Relaxed structures from a DFT study of these cases:
- an O vacancy with 2 N in place of 2 O beside it near the interface of amorphous Al2O3 on bixbyite In2O3(001)
- an O vacancy near the interface of amorphous Al2O3 on bixbyite In2O3(001)

They can include metastable forms and reference structures, such as a clean host or a free molecule. Learned potentials proposed many of the starting structures, and made any amorphous part.

A periodic cell (Al44In48N2O135, charge +4), relaxed in r2SCAN:
229
Lattice="10.1571 0 0 0 10.1571 0 0 0 26.5713" pbc="T T T"
O 6.716 4.231 0.014
O 8.831 6.418 0.026
O 2.227 4.539 0.128
O 3.973 9.42 0.282
In 0.303 4.979 1.031
In 2.686 7.805 1.004
In 0.286 9.898 1.081
In 2.823 2.814 1.209
In 8.042 2.79 1.172
In 5.306 0.56 1.305
In 5.39 5.491 1.261
In 7.739 7.815 1.268
O 9.385 1.314 2.073
O 1.298 6.474 2.114
O 4.333 4.034 2.203
O 6.383 9.141 2.155
O 4.069 6.823 2.335
O 1.79 9.21 2.413
O 8.881 4.218 2.477
O 6.849 6.364 2.518
O 9.177 8.749 2.508
O 3.729 1.354 2.555
O 6.588 1.787 2.561
O 1.465 3.686 2.6
In 2.757 5.265 3.34
In 7.89 0.189 3.368
In 10.087 2.736 3.708
In 0.558 7.784 3.679
In 5.582 7.783 3.712
In 5.007 2.692 3.782
In 2.738 0.176 4.027
In 7.865 5.242 4.075
O 1.43 1.734 4.83
O 6.531 3.677 4.846
O 9.168 6.835 4.788
O 4.064 8.741 4.777
O 8.825 1.317 4.876
O 3.739 4.144 4.897
O 1.796 6.372 4.869
O 6.85 9.226 4.871
O 6.385 6.445 5.237
O 1.322 9.132 5.218
O 4.195 1.348 5.292
O 9.276 4.047 5.268
In 0.214 0.503 6.239
In 2.764 2.711 6.243
In 0.221 5.598 6.229
In 2.737 7.787 6.234
In 7.818 7.796 6.223
In 7.847 2.706 6.274
In 5.291 4.904 6.264
In 5.293 9.975 6.258
O 1.333 4.051 7.204
O 4.157 6.439 7.203
O 9.238 9.131 7.186
O 6.397 1.359 7.297
O 8.783 6.357 7.532
O 1.789 1.277 7.585
O 6.835 4.104 7.591
O 1.4 6.822 7.648
O 3.706 9.206 7.575
O 9.165 1.712 7.67
O 4.086 3.655 7.693
O 6.473 8.75 7.658
In 2.738 5.239 8.431
In 7.799 0.168 8.463
In 10.006 7.791 8.739
In 0.575 2.691 8.753
In 5.598 2.682 8.84
In 4.912 7.781 8.77
In 2.746 0.168 9.125
In 7.815 5.237 9.072
O 9.165 3.651 9.817
O 6.436 6.758 9.823
O 1.379 8.761 9.894
O 8.775 9.217 9.946
O 4.077 1.711 10.003
O 1.788 4.108 9.994
O 3.674 6.353 9.984
O 6.803 1.24 10.185
O 9.23 6.434 10.283
O 1.303 1.358 10.37
O 6.411 4.002 10.367
O 4.139 9.135 10.369
In 0.186 4.882 11.225
In 7.754 7.759 11.2
In 7.894 2.697 11.26
In 5.241 5.518 11.28
In 2.703 7.819 11.293
In 0.2 9.977 11.302
In 2.725 2.671 11.371
In 5.171 0.483 11.488
O 1.242 6.425 12.274
O 6.364 9.083 12.278
O 9.199 1.346 12.373
O 4.155 3.99 12.364
O 8.79 4.148 12.532
O 6.803 6.353 12.543
O 9.176 8.666 12.584
O 4.006 6.834 12.676
O 1.707 9.152 12.749
O 1.359 3.627 12.764
O 3.617 1.288 12.87
In 2.688 5.289 13.312
O 6.52 1.537 13.368
In 7.905 10.089 13.445
In 5.54 7.638 13.817
In 0.434 7.674 13.813
In 9.994 2.728 13.896
In 7.825 5.253 14.046
In 2.567 0.052 14.372
In 4.326 2.731 14.352
N 6.062 1.638 14.835
O 8.792 7.01 14.777
O 4.281 9.109 14.808
O 3.459 4.449 15.009
O 6.85 8.967 15.032
O 0.976 1.332 15.086
O 6.039 5.854 15.056
O 1.621 6.355 15.228
O 8.675 0.776 15.288
N 8.65 3.669 15.33
O 0.947 8.842 15.577
Al 7.649 2.154 15.743
Al 5.485 10.053 15.663
O 3.363 1.556 15.936
Al 7.992 8.007 15.994
Al 10.094 0.101 16.174
Al 2.384 5.039 16.211
O 1.081 3.839 16.301
Al 1.801 2.149 16.628
Al 6.083 5.327 16.694
Al 1.173 7.281 16.735
Al 9.581 4.558 16.75
O 8.983 8.999 17.113
O 4.947 4.131 17.155
O 9.744 6.349 17.223
O 6.877 7.247 17.178
O 5.652 9.824 17.399
O 7.258 2.023 17.467
O 7.645 4.816 17.469
O 0.658 1.043 17.568
O 2.438 6.046 17.655
O 1.262 8.418 18.142
O 2.416 2.946 18.298
Al 4.2 3.261 18.448
O 9.642 3.8 18.45
Al 7.937 6.324 18.388
Al 5.849 8.205 18.539
Al 6.432 0.802 18.578
Al 7.901 3.273 18.581
Al 9.726 8.416 18.644
O 4.102 7.868 18.837
Al 0.805 0.809 19.335
O 4.942 1.795 19.287
Al 1.069 3.646 19.326
Al 2.597 8.688 19.291
Al 3.156 6.143 19.357
O 6.408 6.596 19.366
O 6.8 9.423 19.516
O 4.188 4.602 19.625
O 8.946 7.127 19.616
O 2.491 0.259 19.693
O 6.781 3.959 19.709
O 9.702 9.764 19.762
O 7.655 1.561 19.893
O 0.4 2.264 20.29
O 1.809 4.925 20.31
O 2.134 7.359 20.354
Al 5.895 5.382 20.56
Al 3.931 1.036 20.717
Al 8.125 9.978 20.693
Al 6.453 2.614 20.876
O 4.323 6.279 21.224
Al 3.673 4.281 21.429
Al 8.455 6.859 21.358
O 3.096 2.498 21.494
Al 9.314 2.373 21.649
O 5.576 1.218 21.667
Al 1.567 6.211 21.685
O 3.734 9.52 21.744
O 5.408 3.945 21.777
O 7.836 8.482 21.829
O 7.152 5.775 21.858
O 7.777 3.088 21.989
O 9.047 0.662 22.077
O 9.945 6.139 22.063
Al 3.934 7.74 22.135
O 0.131 3.438 22.686
Al 1.842 2.856 22.82
O 2.528 4.699 22.776
O 1.461 0.965 22.902
O 2.356 7.377 22.87
Al 6.816 4.232 23.027
Al 2.919 0.011 23.175
Al 10.115 0.12 23.391
Al 5.731 1.191 23.414
Al 6.968 8.39 23.386
Al 9.793 5.005 23.482
O 5.229 7.853 23.465
O 0.042 8.61 23.961
O 6.907 10.085 24.032
O 4.126 0.927 24.088
O 6.273 2.72 24.069
O 8.168 4.779 24.177
O 5.387 5.222 24.236
O 7.851 7.358 24.494
O 1.836 3.076 24.598
O 0.809 5.83 24.571
Al 1.706 7.721 24.553
O 2.529 9.337 24.637
O 9.539 1.114 24.805
Al 2.411 4.861 24.937
Al 4.846 6.849 24.902
O 4.482 4.37 25.085
O 3.153 6.712 25.345
Al 7.945 0.492 25.388
Al 9.383 7.856 25.422
Al 7.481 5.757 25.526
Al 0.589 2.263 25.564
Al 3.292 0.46 25.726
Al 5.689 2.965 25.709
O 6.018 6.787 26.255
O 0.889 8.095 26.302
O 8.577 9.263 26.34
O 6.918 1.513 26.38
O 4.337 1.974 26.447
O 1.685 1.17 26.533
O 9.723 3.319 26.496

A periodic cell (Al44In48N2O135, charge +4), relaxed in r2SCAN:
229
Lattice="10.1571 0 0 0 10.1571 0 0 0 26.5713" pbc="T T T"
O 9.772 3.329 0.024
O 2.851 4.456 0.033
O 6.679 4.138 0.121
O 3.94 9.369 0.298
In 2.686 7.778 0.983
In 0.028 5.048 1.103
In 0.247 9.837 1.084
In 7.983 2.733 1.197
In 5.357 5.428 1.236
In 7.627 7.768 1.192
In 5.311 0.49 1.314
In 2.826 2.651 1.285
O 1.275 6.398 2.028
O 9.366 1.272 2.082
O 6.356 9.092 2.185
O 4.318 3.957 2.259
O 4.029 6.761 2.325
O 1.756 9.143 2.42
O 1.417 3.678 2.458
O 8.81 4.174 2.52
O 6.814 6.319 2.534
O 9.13 8.668 2.47
O 3.737 1.252 2.601
O 6.574 1.72 2.604
In 2.752 5.203 3.313
In 7.882 0.12 3.378
In 10.069 2.698 3.688
In 0.528 7.74 3.656
In 5.561 7.723 3.714
In 5.003 2.637 3.816
In 2.716 0.112 4.051
In 7.816 5.221 4.107
O 1.421 1.719 4.798
O 1.77 6.336 4.819
O 9.15 6.803 4.79
O 4.049 8.69 4.782
O 8.814 1.279 4.877
O 6.508 3.644 4.876
O 3.705 4.107 4.915
O 6.831 9.181 4.885
O 1.292 9.094 5.219
O 4.168 1.306 5.318
O 9.268 4.012 5.258
O 6.36 6.414 5.268
In 0.196 0.479 6.237
In 0.204 5.568 6.221
In 2.719 7.746 6.224
In 7.803 7.771 6.235
In 2.744 2.684 6.251
In 7.838 2.677 6.281
In 5.265 4.868 6.281
In 5.282 9.941 6.267
O 1.317 4.029 7.207
O 4.135 6.413 7.208
O 9.222 9.111 7.189
O 6.384 1.336 7.301
O 8.774 6.333 7.534
O 1.767 1.254 7.576
O 6.827 4.082 7.603
O 1.382 6.796 7.631
O 3.685 9.176 7.571
O 9.154 1.693 7.674
O 4.069 3.631 7.707
O 6.46 8.729 7.67
In 2.724 5.221 8.436
In 7.784 0.153 8.469
In 9.999 7.776 8.736
In 0.559 2.678 8.758
In 5.594 2.669 8.848
In 4.896 7.762 8.772
In 2.74 0.157 9.118
In 7.804 5.227 9.08
O 9.156 3.645 9.824
O 6.428 6.752 9.831
O 1.373 8.752 9.884
O 8.771 9.211 9.944
O 4.066 1.704 10.005
O 1.775 4.1 9.995
O 3.663 6.343 9.988
O 6.797 1.239 10.19
O 9.223 6.431 10.285
O 1.304 1.354 10.363
O 6.399 3.999 10.378
O 4.136 9.13 10.364
In 0.18 4.883 11.229
In 7.748 7.763 11.204
In 7.881 2.702 11.272
In 5.238 5.522 11.292
In 2.701 7.821 11.292
In 0.198 9.98 11.293
In 2.721 2.674 11.374
In 5.161 0.482 11.487
O 1.24 6.431 12.275
O 6.363 9.097 12.28
O 9.206 1.36 12.364
O 4.147 3.998 12.369
O 8.782 4.159 12.539
O 6.801 6.365 12.552
O 9.174 8.682 12.578
O 4.006 6.845 12.683
O 1.716 9.169 12.735
O 1.358 3.641 12.763
O 3.622 1.301 12.875
In 2.685 5.3 13.323
O 6.528 1.567 13.369
In 7.909 10.115 13.436
In 0.442 7.697 13.8
In 5.54 7.658 13.824
In 9.99 2.747 13.897
In 7.835 5.279 14.057
In 2.569 0.071 14.373
In 4.329 2.752 14.356
N 6.079 1.677 14.839
O 8.81 7.037 14.772
O 4.292 9.143 14.815
O 3.478 4.479 15.017
O 6.864 9.001 15.02
O 0.997 1.378 15.081
O 6.056 5.892 15.074
O 1.66 6.395 15.236
O 8.691 0.826 15.268
N 8.674 3.709 15.345
O 0.951 8.889 15.536
Al 5.505 10.091 15.658
Al 7.667 2.196 15.755
O 3.372 1.597 15.952
Al 8.015 8.05 15.978
Al 10.111 0.152 16.158
Al 2.426 5.083 16.237
O 1.107 3.893 16.309
Al 1.812 2.205 16.635
Al 6.107 5.362 16.712
Al 1.188 7.324 16.717
Al 9.612 4.601 16.765
O 8.997 9.057 17.088
O 4.956 4.181 17.172
O 9.769 6.399 17.218
O 6.916 7.301 17.173
O 5.689 9.881 17.39
O 7.301 2.075 17.485
O 7.671 4.858 17.482
O 0.659 1.105 17.557
O 2.477 6.096 17.681
O 1.274 8.517 18.063
O 2.419 3.013 18.328
Al 7.973 6.375 18.381
Al 4.21 3.306 18.464
O 9.68 3.89 18.49
Al 5.902 8.27 18.518
Al 6.445 0.869 18.586
Al 7.939 3.321 18.613
Al 9.746 8.496 18.617
O 4.147 7.947 18.787
Al 2.632 8.782 19.174
Al 0.82 0.881 19.326
O 4.946 1.826 19.268
O 6.428 6.642 19.345
Al 1.104 3.716 19.395
Al 3.293 6.256 19.358
O 6.836 9.488 19.504
O 4.201 4.645 19.638
O 8.976 7.205 19.599
O 2.511 0.322 19.652
O 6.81 4.002 19.733
O 9.725 9.827 19.752
O 7.671 1.628 19.925
O 2.112 7.454 20.201
O 0.401 2.313 20.289
O 1.851 4.966 20.468
Al 5.928 5.432 20.565
Al 3.948 1.086 20.706
Al 8.149 10.055 20.693
Al 6.491 2.693 20.941
O 4.33 6.393 21.143
Al 8.443 6.951 21.334
O 3.093 2.519 21.468
Al 3.678 4.309 21.451
Al 1.459 6.453 21.489
O 5.575 1.295 21.686
Al 9.345 2.44 21.68
O 3.731 9.565 21.726
O 5.432 4.037 21.792
O 7.202 5.835 21.81
O 7.831 8.566 21.817
O 9.941 6.248 22.038
O 9.083 0.718 22.082
O 7.794 3.13 22.08
Al 3.963 7.794 22.148
O 0.244 3.52 22.618
O 2.333 7.376 22.767
O 1.473 1.006 22.946
Al 1.918 2.861 22.892
O 2.819 4.542 23
Al 6.831 4.361 23.102
Al 2.925 0.038 23.164
Al 10.121 0.153 23.404
Al 5.703 1.269 23.442
Al 9.878 5.05 23.435
Al 6.944 8.45 23.367
O 5.213 7.915 23.464
O 0.072 8.637 23.946
O 6.889 10.145 24.019
O 4.093 0.964 24.097
O 6.133 2.808 24.146
O 8.334 4.774 24.178
O 5.935 5.43 24.288
O 0.888 5.848 24.546
O 7.876 7.445 24.46
Al 1.736 7.698 24.504
O 2.554 9.31 24.598
O 1.756 3.111 24.681
O 9.516 1.135 24.823
Al 2.481 4.889 24.781
Al 4.943 6.754 24.865
O 3.2 6.702 25.212
Al 7.413 5.813 25.34
Al 7.926 0.484 25.393
Al 9.395 7.876 25.399
Al 0.557 2.248 25.613
Al 3.286 0.406 25.727
Al 5.585 2.985 25.802
O 4.144 4.423 25.793
O 6.031 6.865 26.34
O 0.905 8.071 26.276
O 8.586 9.262 26.337
O 6.897 1.453 26.415
O 4.318 1.853 26.496
O 8.794 6.409 26.539
O 1.663 1.127 26.551

A periodic cell (Al44In48N2O135, charge +4), relaxed in r2SCAN:
229
Lattice="10.1571 0 0 0 10.1571 0 0 0 26.5713" pbc="T T T"
O 6.728 4.14 0.038
O 8.792 6.313 0.012
O 2.192 4.506 0.098
O 3.926 9.331 0.298
In 0.26 4.93 0.998
In 2.634 7.73 0.989
In 0.236 9.801 1.074
In 8.003 2.725 1.193
In 2.781 2.77 1.175
In 5.361 5.424 1.245
In 7.688 7.744 1.239
In 5.255 0.497 1.313
O 9.355 1.244 2.071
O 1.251 6.417 2.115
O 6.357 9.094 2.143
O 4.291 3.982 2.176
O 4.036 6.773 2.323
O 1.756 9.154 2.412
O 3.691 1.324 2.544
O 8.856 4.178 2.479
O 6.807 6.317 2.511
O 9.132 8.677 2.494
O 6.55 1.741 2.569
O 1.441 3.648 2.572
In 2.718 5.239 3.316
In 7.878 0.153 3.351
In 10.062 2.723 3.684
In 0.544 7.767 3.671
In 5.548 7.762 3.687
In 4.987 2.684 3.762
In 2.701 0.173 4.005
In 7.864 5.249 4.056
O 1.417 1.754 4.816
O 6.509 3.704 4.813
O 9.157 6.843 4.797
O 4.052 8.758 4.751
O 8.808 1.321 4.854
O 3.729 4.165 4.871
O 1.794 6.383 4.864
O 6.832 9.225 4.852
O 6.387 6.472 5.225
O 1.299 9.148 5.211
O 4.159 1.37 5.271
O 9.28 4.068 5.256
In 0.212 0.547 6.218
In 7.842 2.745 6.228
In 2.755 2.753 6.22
In 5.282 4.95 6.224
In 0.217 5.629 6.223
In 2.734 7.823 6.213
In 7.812 7.827 6.208
In 5.29 10.017 6.213
O 6.396 1.422 7.203
O 1.344 4.106 7.192
O 4.176 6.504 7.195
O 9.233 9.182 7.17
O 8.798 6.423 7.546
O 3.703 9.266 7.542
O 1.775 1.34 7.565
O 9.174 1.786 7.638
O 4.093 3.734 7.649
O 6.865 4.191 7.557
O 1.404 6.875 7.639
O 6.479 8.813 7.632
In 7.812 0.238 8.404
In 2.763 5.319 8.413
In 0.56 2.773 8.733
In 4.923 7.879 8.749
In 10.022 7.864 8.728
In 5.645 2.803 8.764
In 2.752 0.25 9.085
In 7.832 5.323 9.077
O 6.486 6.916 9.846
O 4.083 1.849 9.895
O 9.185 3.743 9.856
O 1.392 8.845 9.868
O 8.804 9.315 9.932
O 6.864 1.391 9.979
O 1.781 4.223 9.953
O 3.701 6.477 9.976
O 1.323 1.454 10.338
O 6.441 4.161 10.344
O 9.256 6.526 10.31
O 4.154 9.256 10.339
In 0.221 4.983 11.242
In 7.825 7.886 11.235
In 5.239 0.687 11.306
In 2.738 2.804 11.288
In 7.874 2.803 11.272
In 5.32 5.74 11.273
In 2.72 7.917 11.27
In 0.207 10.079 11.277
O 6.418 9.328 12.135
O 4.168 4.221 12.153
O 1.289 6.527 12.315
O 9.279 1.465 12.38
O 8.858 4.231 12.611
O 9.182 8.82 12.636
O 1.404 3.745 12.706
O 6.811 6.577 12.662
O 4.045 7.032 12.739
O 1.739 9.285 12.672
O 3.712 1.497 12.776
O 6.539 1.938 12.753
In 7.837 0.203 13.407
In 2.751 5.384 13.388
In 5.515 8.136 13.674
In 4.985 3.021 13.75
In 0.451 7.784 13.802
In 10.134 2.788 13.885
In 7.909 5.338 14.058
In 2.615 0.249 14.195
O 3.512 4.1 14.816
O 6.064 4.801 14.755
O 7.005 9.003 14.816
O 4.428 9.633 14.78
O 8.901 6.951 14.884
O 1.16 1.441 15.128
O 8.842 0.814 15.23
O 2.05 6.278 15.24
N 8.989 3.686 15.539
O 1.163 8.859 15.474
N 6.088 2.202 15.61
Al 7.977 8.093 15.914
Al 4.947 0.651 16.026
Al 7.942 2.115 15.953
Al 0.061 0.01 16.163
Al 5.936 4.008 16.303
Al 2.953 4.903 16.311
O 3.421 1.397 16.434
O 1.447 3.884 16.501
Al 1.606 7.254 16.695
Al 1.853 2.108 16.807
Al 10.035 4.674 16.843
O 9.081 8.95 16.973
O 6.824 7.464 17.121
O 4.441 4.039 17.186
O 0.047 6.415 17.236
O 7.305 4.663 17.365
O 5.71 10.046 17.395
O 0.59 1.016 17.563
O 2.917 6.183 17.598
O 7.602 1.958 17.697
O 1.318 8.456 18.023
Al 7.249 6.197 18.261
Al 5.781 8.451 18.296
Al 9.734 8.001 18.387
O 9.699 3.975 18.512
O 2.282 2.777 18.567
Al 4.01 3.13 18.628
Al 7.996 3.443 18.574
Al 6.554 0.8 18.707
O 4.124 8.203 18.831
O 5.786 6.375 19.166
Al 0.647 0.628 19.316
Al 3.776 6.364 19.257
Al 2.513 8.689 19.273
O 4.954 1.76 19.376
O 8.555 6.843 19.357
O 6.813 9.307 19.451
Al 0.991 3.528 19.555
O 6.803 3.863 19.749
O 4.096 4.5 19.732
O 9.659 9.413 19.66
O 2.354 0.21 19.77
O 7.599 1.344 20.119
O 2.177 7.197 20.139
O 0.166 2.093 20.247
Al 5.773 5.213 20.61
O 1.714 4.662 20.685
Al 8.144 9.768 20.663
Al 3.84 0.927 20.765
Al 6.375 2.481 20.92
O 4.33 6.302 21.191
Al 8.341 6.716 21.193
O 2.988 2.358 21.517
Al 3.505 4.152 21.482
Al 1.442 6.266 21.454
O 5.453 1.121 21.728
Al 9.204 2.2 21.681
O 5.32 3.842 21.805
O 7.067 5.674 21.782
O 7.77 8.322 21.773
O 3.649 9.422 21.77
O 9.854 6.096 21.924
O 9.053 0.463 22.078
O 7.694 2.961 22.051
Al 3.895 7.669 22.173
O 0.083 3.324 22.655
O 2.259 7.242 22.757
Al 1.799 2.739 22.913
O 1.407 0.866 22.974
Al 6.742 4.109 23.059
O 2.709 4.42 23.053
Al 2.863 10.079 23.202
Al 9.747 4.932 23.377
Al 6.937 8.27 23.356
Al 10.079 10.151 23.426
Al 5.66 1.081 23.455
O 5.189 7.751 23.478
O 0.005 8.481 23.959
O 6.853 9.966 24.026
O 4.056 0.825 24.134
O 6.212 2.607 24.108
O 8.137 4.7 24.126
O 5.457 5.124 24.312
O 0.749 5.748 24.489
O 7.808 7.257 24.486
Al 1.651 7.567 24.493
O 2.497 9.18 24.625
O 1.713 2.94 24.685
O 9.46 0.995 24.82
Al 2.367 4.739 24.875
Al 4.817 6.745 24.912
O 4.546 4.329 25.215
O 3.11 6.599 25.262
Al 7.872 0.373 25.395
Al 9.348 7.734 25.413
Al 7.441 5.652 25.497
Al 0.485 2.132 25.607
Al 3.219 0.343 25.74
Al 5.672 2.867 25.755
O 5.991 6.728 26.27
O 0.849 7.974 26.297
O 8.533 9.149 26.331
O 6.869 1.405 26.403
O 1.617 1.038 26.548
O 4.287 1.893 26.46
O 9.67 3.227 26.533

A periodic cell (Al44In48N2O135, charge +3, net moment 1 μB), relaxed in r2SCAN:
229
Lattice="10.1571 0 0 0 10.1571 0 0 0 26.5713" pbc="T T T"
O 1.613 1.075 -0.001
O 9.666 3.246 0.007
O 6.715 4.144 0.067
O 2.136 4.569 0.183
O 3.898 9.36 0.329
In 0.19 4.964 1.031
In 2.63 7.743 0.999
In 0.221 9.823 1.099
In 7.958 2.739 1.2
In 2.763 2.784 1.205
In 5.306 5.42 1.163
In 7.635 7.726 1.194
In 5.25 0.5 1.328
O 9.318 1.245 2.106
O 1.213 6.426 2.136
O 4.273 3.988 2.216
O 6.334 9.082 2.161
O 4.003 6.756 2.315
O 1.721 9.146 2.439
O 8.823 4.168 2.511
O 6.764 6.294 2.508
O 9.091 8.655 2.489
O 3.663 1.31 2.579
O 6.526 1.726 2.605
O 1.407 3.629 2.615
In 2.694 5.217 3.322
In 7.838 0.115 3.364
In 10.022 2.688 3.707
In 0.486 7.737 3.68
In 5.52 7.716 3.681
In 4.94 2.651 3.784
In 2.673 0.129 4.028
In 7.791 5.205 4.068
O 1.364 1.691 4.845
O 9.106 6.791 4.815
O 4.013 8.691 4.771
O 8.757 1.263 4.895
O 6.46 3.637 4.869
O 3.672 4.108 4.912
O 1.739 6.325 4.878
O 6.791 9.174 4.883
O 6.324 6.406 5.25
O 1.257 9.088 5.235
O 4.13 1.308 5.313
O 9.208 4.006 5.287
In 0.151 0.469 6.242
In 2.701 2.678 6.245
In 0.16 5.559 6.229
In 2.682 7.744 6.224
In 7.757 7.758 6.227
In 5.242 9.934 6.249
In 7.785 2.667 6.275
In 5.228 4.865 6.263
O 1.271 4.019 7.218
O 4.107 6.405 7.218
O 9.174 9.103 7.206
O 6.34 1.323 7.315
O 1.716 1.255 7.592
O 6.785 4.082 7.618
O 8.723 6.327 7.565
O 3.654 9.165 7.566
O 9.101 1.691 7.694
O 4.027 3.629 7.708
O 1.341 6.789 7.655
O 6.422 8.714 7.678
In 2.681 5.215 8.434
In 7.746 0.143 8.478
In 9.943 7.758 8.746
In 0.498 2.679 8.766
In 5.564 2.681 8.846
In 4.87 7.742 8.77
In 2.692 0.14 9.096
In 7.76 5.219 9.107
O 9.104 3.634 9.887
O 6.395 6.762 9.907
O 1.329 8.736 9.876
O 4.035 1.683 9.971
O 1.705 4.112 9.997
O 3.635 6.326 9.996
O 8.713 9.186 9.971
O 6.777 1.258 10.203
O 9.171 6.418 10.328
O 4.091 9.107 10.342
O 1.272 1.342 10.364
O 6.359 4.016 10.404
In 2.686 2.683 11.313
In 0.115 4.867 11.278
In 5.22 5.557 11.342
In 7.724 7.731 11.286
In 2.666 7.787 11.272
In 0.149 9.96 11.271
In 5.15 0.441 11.408
In 7.81 2.734 11.355
O 9.202 1.357 12.348
O 4.097 3.996 12.278
O 1.19 6.427 12.289
O 6.33 9.095 12.292
O 9.155 8.679 12.622
O 8.723 4.176 12.663
O 6.764 6.347 12.73
O 3.996 6.874 12.708
O 1.679 9.146 12.68
O 3.645 1.281 12.825
O 1.356 3.629 12.761
O 6.573 1.659 13.317
In 2.64 5.324 13.355
In 7.866 10.137 13.427
In 0.437 7.68 13.844
In 10.016 2.696 13.871
In 5.509 7.682 13.947
In 4.422 2.78 14.149
In 2.586 0.009 14.252
In 7.817 5.329 14.3
N 6.18 1.834 14.811
O 3.72 4.517 14.864
O 8.798 7.143 14.883
O 4.283 9.185 14.852
O 6.808 9.161 15.024
O 1.203 1.408 15.087
O 8.847 0.914 15.183
O 1.836 6.339 15.208
N 8.879 3.726 15.437
O 6.072 6.079 15.433
O 1.102 8.893 15.506
Al 5.261 0.231 15.718
Al 7.785 2.228 15.771
O 3.663 1.467 15.987
Al 7.984 8.289 15.967
Al 0.109 0.193 16.1
Al 2.968 5.017 16.343
O 1.554 3.851 16.356
Al 2.066 2.111 16.674
Al 10.07 4.461 16.68
Al 1.453 7.287 16.703
O 9.123 9.211 16.989
Al 5.915 5.496 17.106
O 10.056 6.238 17.108
O 4.588 4.26 17.21
O 5.78 9.984 17.347
O 7.275 7.543 17.385
O 0.786 1.102 17.535
O 7.351 2.12 17.482
O 7.586 4.939 17.532
O 2.802 6.284 17.592
Al 8.49 6.362 17.979
O 1.27 8.495 18.061
O 9.745 3.927 18.428
Al 5.914 8.383 18.381
O 2.421 2.891 18.495
Al 7.944 3.452 18.524
Al 6.49 0.895 18.615
Al 4.164 3.302 18.635
Al 9.743 8.656 18.552
O 5.579 6.39 18.668
O 4.162 8.367 18.781
Al 3.772 6.532 19.236
Al 2.562 8.82 19.229
Al 0.829 0.953 19.332
O 4.933 1.791 19.309
O 9.022 7.241 19.425
Al 1.11 3.705 19.488
O 6.859 9.453 19.494
O 6.642 3.9 19.602
O 2.439 0.332 19.749
O 9.727 9.895 19.746
O 4.102 4.634 19.798
O 7.636 1.579 19.946
O 2.259 7.342 20.131
O 0.314 2.332 20.3
Al 5.851 5.373 20.446
Al 3.94 1.021 20.747
O 1.768 4.802 20.681
Al 8.14 10.067 20.706
Al 6.463 2.654 20.91
O 4.594 6.647 20.985
Al 8.537 6.986 21.181
O 7.255 5.894 21.355
Al 1.533 6.407 21.437
O 3.087 2.426 21.542
Al 3.619 4.174 21.531
O 5.58 1.268 21.707
Al 9.338 2.435 21.729
O 5.436 4.049 21.804
O 7.896 8.554 21.79
O 3.73 9.574 21.758
O 7.783 3.162 21.999
O 9.978 6.28 21.961
O 9.057 0.718 22.108
Al 4.032 7.82 22.124
O 0.224 3.487 22.69
O 2.416 7.32 22.724
O 1.442 0.968 22.967
Al 1.901 2.829 22.974
Al 6.795 4.209 23.137
O 2.862 4.46 23.105
Al 2.903 0.023 23.192
Al 6.995 8.403 23.344
Al 10.097 0.114 23.421
Al 9.886 5.086 23.383
Al 5.698 1.189 23.46
O 5.255 7.89 23.461
O 0.082 8.596 23.937
O 6.899 10.087 24.019
O 4.088 0.932 24.125
O 6.19 2.728 24.129
O 8.306 4.78 24.079
O 5.926 5.396 24.235
O 7.898 7.383 24.433
O 0.888 5.866 24.486
Al 1.757 7.625 24.477
O 2.556 9.258 24.602
O 1.764 3.01 24.738
O 9.481 1.081 24.83
Al 4.937 6.736 24.848
Al 2.503 4.801 24.974
O 3.215 6.67 25.247
Al 7.901 0.438 25.421
Al 7.433 5.755 25.356
Al 9.415 7.815 25.397
Al 0.51 2.198 25.636
O 4.309 4.355 25.627
Al 3.237 0.386 25.759
Al 5.575 2.982 25.773
O 6.042 6.835 26.298
O 0.901 8.037 26.283
O 8.576 9.206 26.335
O 6.856 1.419 26.42
O 4.273 1.875 26.497
O 8.808 6.363 26.526
